Relaxed structures from a DFT study of an N dangling bond (backed by two Si) near the interface of Si2N2O on Si(001)

They can include metastable forms and reference structures, such as a clean host or a free molecule. Learned potentials proposed many of the starting structures, and made any amorphous part.

A reaction's end (H9N50O25Si161, charge +1), relaxed in HSE06:
245
Lattice="11.5491 0 0 0 11.5491 0 -0.0578 0.2343 28.0609" pbc="T T T"
O 7.375 7.479 0.103
N 11.349 0.22 0.171
N 3.532 3.318 0.381
Si 9.526 3.899 0.731
Si 6.571 11.487 0.678
Si 1.4 0.322 0.904
Si 5.129 3.687 0.943
Si 5.918 7.63 0.875
Si 1.38 7.754 0.919
Si 9.724 0.093 0.983
Si 10.491 7.8 1.019
Si 2.107 4.008 1.157
Si 5.837 1.801 2.128
Si 9.634 5.86 2.097
Si 5.981 9.648 2.104
Si 1.905 9.798 2.052
Si 5.602 5.708 2.196
Si 9.543 2.053 2.26
Si 9.769 9.677 2.265
Si 1.687 2.075 2.425
Si 1.934 5.971 2.378
Si 3.909 9.759 3.382
Si 3.821 1.912 3.496
Si 7.652 5.81 3.463
Si 7.642 1.989 3.609
Si 11.482 5.773 3.609
Si 7.796 9.622 3.583
Si 0.101 9.749 3.629
Si 3.84 5.929 3.699
Si 11.371 2.042 3.754
Si 3.831 0.044 4.896
Si 3.836 3.881 4.876
Si 7.668 3.936 4.918
Si 7.682 7.706 4.922
Si 11.532 7.766 4.923
Si 3.869 7.901 4.92
Si 7.699 11.583 4.927
Si 11.513 0.077 5.024
Si 11.475 3.948 5.061
Si 1.926 0.078 6.304
Si 5.752 0.065 6.272
Si 1.927 3.903 6.275
Si 5.734 3.935 6.272
Si 1.922 7.794 6.273
Si 5.765 7.808 6.309
Si 9.601 7.754 6.304
Si 9.577 11.601 6.347
Si 9.539 3.94 6.351
Si 5.736 2.007 7.639
Si 1.928 5.839 7.613
Si 5.72 5.85 7.649
Si 1.908 2.008 7.655
Si 9.568 2 7.68
Si 9.575 5.849 7.698
Si 1.889 9.705 7.66
Si 5.75 9.728 7.677
Si 9.565 9.68 7.692
Si 3.808 2.028 9.023
Si 7.642 2.013 9.03
Si 11.519 2.012 9.002
Si 0 5.815 8.985
Si 3.802 5.836 9.023
Si 7.636 5.845 9.035
Si 3.812 9.723 9.031
Si 11.518 9.7 9.022
Si 7.645 9.729 9.064
Si -0.012 7.737 10.326
Si 3.776 0.122 10.393
Si 7.638 0.124 10.422
Si 11.511 0.102 10.363
Si -0.022 3.915 10.397
Si 3.785 3.93 10.426
Si 7.638 3.917 10.421
Si 3.796 7.77 10.351
Si 7.623 7.775 10.37
Si 9.598 7.75 11.638
Si 9.605 0.122 11.731
Si 5.696 7.747 11.719
Si 1.883 7.77 11.717
Si 1.848 0.123 11.776
Si 5.685 0.164 11.761
Si 1.862 3.916 11.827
Si 5.704 3.917 11.792
Si 9.596 3.913 11.759
Si 5.621 9.72 12.964
Si 9.602 9.673 12.955
Si 5.712 5.843 13.133
Si 1.875 5.892 13.137
Si 9.561 5.882 13.052
Si 1.795 9.698 13.056
Si 1.872 2 13.248
Si 5.684 2.048 13.244
Si 9.646 2.005 13.169
Si 7.611 9.677 14.136
Si 11.444 6.003 14.43
Si 3.724 9.709 14.354
Si 11.419 9.731 14.44
Si 7.71 2.01 14.491
Si 3.801 5.801 14.522
Si 7.674 5.842 14.455
Si 3.759 1.982 14.701
Si 11.514 2.031 14.671
Si 7.427 7.891 15.611
Si 7.617 11.467 15.571
Si 3.691 7.818 15.729
Si 0.061 4.167 15.829
Si 7.801 3.944 15.884
Si 11.302 7.876 15.914
Si 3.772 11.454 15.915
Si 11.441 11.528 15.963
Si 3.803 3.968 16.086
H 5.412 5.802 16.391
H 6.159 5.881 16.476
Si 5.827 10.751 16.905
Si 1.789 7.859 17.114
Si 5.56 8.256 17.072
Si 9.143 8.372 17.059
Si 9.356 11.328 17.118
Si 5.909 3.667 17.259
Si 9.781 4.393 17.25
Si 1.835 4.626 17.345
Si 1.83 11.11 17.289
O 9.279 1.191 17.975
N 1.906 9.442 17.994
N 9.057 9.848 18.038
N 1.729 6.282 18.058
N 6.128 2.214 18.298
H 10.088 3.475 18.359
O 5.415 7.309 18.448
O 1.506 3.491 18.5
N 8.631 7.476 18.539
N 1.97 0.658 18.632
N 6.362 4.707 18.638
Si 9.921 6.413 18.619
Si 6.189 0.518 18.754
Si 1.773 2.207 19.443
Si 5.589 6.01 19.447
Si 8.388 8.973 19.45
Si 8.883 1.511 19.503
Si 6.692 3.287 19.534
N 4.905 11.215 19.635
Si 3.358 0.34 19.732
Si 1.23 6.52 19.723
N 11.098 6.976 19.694
Si 1.692 9.443 19.701
N 7.554 0.492 19.874
O 6.881 9.389 19.918
N 3.423 2.058 19.965
N 8.289 3.054 20.003
N 4.197 5.157 20.042
O 0.099 9.598 20.02
O 10.178 1.195 20.421
N 2.156 7.903 20.358
N 2.553 10.616 20.614
Si 4.181 3.41 20.678
Si 10.889 8.368 20.749
N 1.424 5.288 20.818
O 6.413 6.52 20.798
Si 5.575 10.006 20.764
O 5.767 3.118 20.868
N 9.249 8.707 20.917
N 0.865 2.484 20.959
Si 3.08 5.461 21.289
N 4.792 8.576 21.431
Si 7.56 0.323 21.591
Si 10.895 2.066 21.599
Si 8.481 3.257 21.726
O 10.094 3.49 21.803
Si 1.417 3.875 21.828
Si 3.143 8.128 21.826
N 3.135 3.864 21.904
N 6.097 11.126 22.001
Si 5.986 7.435 22.099
H 7.738 4.412 22.204
O 0.005 8.16 22.201
Si 2.477 10.773 22.293
N 8.795 10.952 22.304
N 8.105 1.741 22.49
N 3.11 6.585 22.542
Si 8.731 9.271 22.48
N 7.216 8.478 22.749
O 3.679 11.729 22.686
O 1.139 11.426 22.855
N 2.648 9.255 23
Si 5.186 0.323 23.226
N 10.805 1.403 23.208
Si 9.202 0.686 23.404
N 5.216 2.032 23.406
H 6.091 2.53 23.465
N 0.854 4.25 23.453
N 5.438 6.37 23.456
H 6.824 8.836 23.618
Si 11.136 8.053 23.772
Si 0.864 1.084 23.902
O 7.995 6.049 23.878
N 9.778 9.112 23.91
N 2.241 2.133 23.971
Si 3.831 5.974 24.014
N 10.57 6.483 23.966
Si 3.913 2.604 24.319
Si 11.357 5.083 24.439
N 3.538 4.316 24.463
Si 6.574 5.962 24.621
Si 1.932 3.686 24.706
Si 2.228 9.345 24.657
Si 9.247 5.924 24.849
N 0.923 8.193 24.849
N 5.43 11.346 24.822
H 1.786 10.675 24.949
N 8.564 11.551 24.892
N 9.916 4.34 25.034
H 5.214 10.408 25.13
O 6.59 4.471 25.251
Si 9.246 10.023 25.28
N 3.257 6.793 25.422
O 0.602 0.706 25.457
O 6.472 7.115 25.77
O 3.477 9.3 25.758
N 0.738 5.499 25.873
Si 1.559 6.964 25.884
N 4.157 2.068 25.984
Si 5.45 0.968 26.075
N 6.898 1.943 26.135
O 8.126 9.175 26.104
N 9.825 1.724 26.316
O 8.942 6.668 26.26
O 10.452 10.481 26.275
Si 8.29 0.968 26.364
N 1.668 3.218 26.358
Si 11.009 0.468 26.546
Si 9.797 3.417 26.46
Si 6.912 3.606 26.613
Si 7.732 7.698 26.611
Si 3.576 7.949 26.671
Si 2.975 2.417 27.169
Si 0.833 4.398 27.275
N 8.406 3.862 27.376
N 2.014 7.659 27.403
O 5.481 11.659 27.465
O 5.822 4.199 27.605
N 10.819 3.972 27.708
O 4.74 8.024 27.747
H 10.027 8.176 27.67
O 2.435 1.001 27.812
N 8.17 0.283 28.001
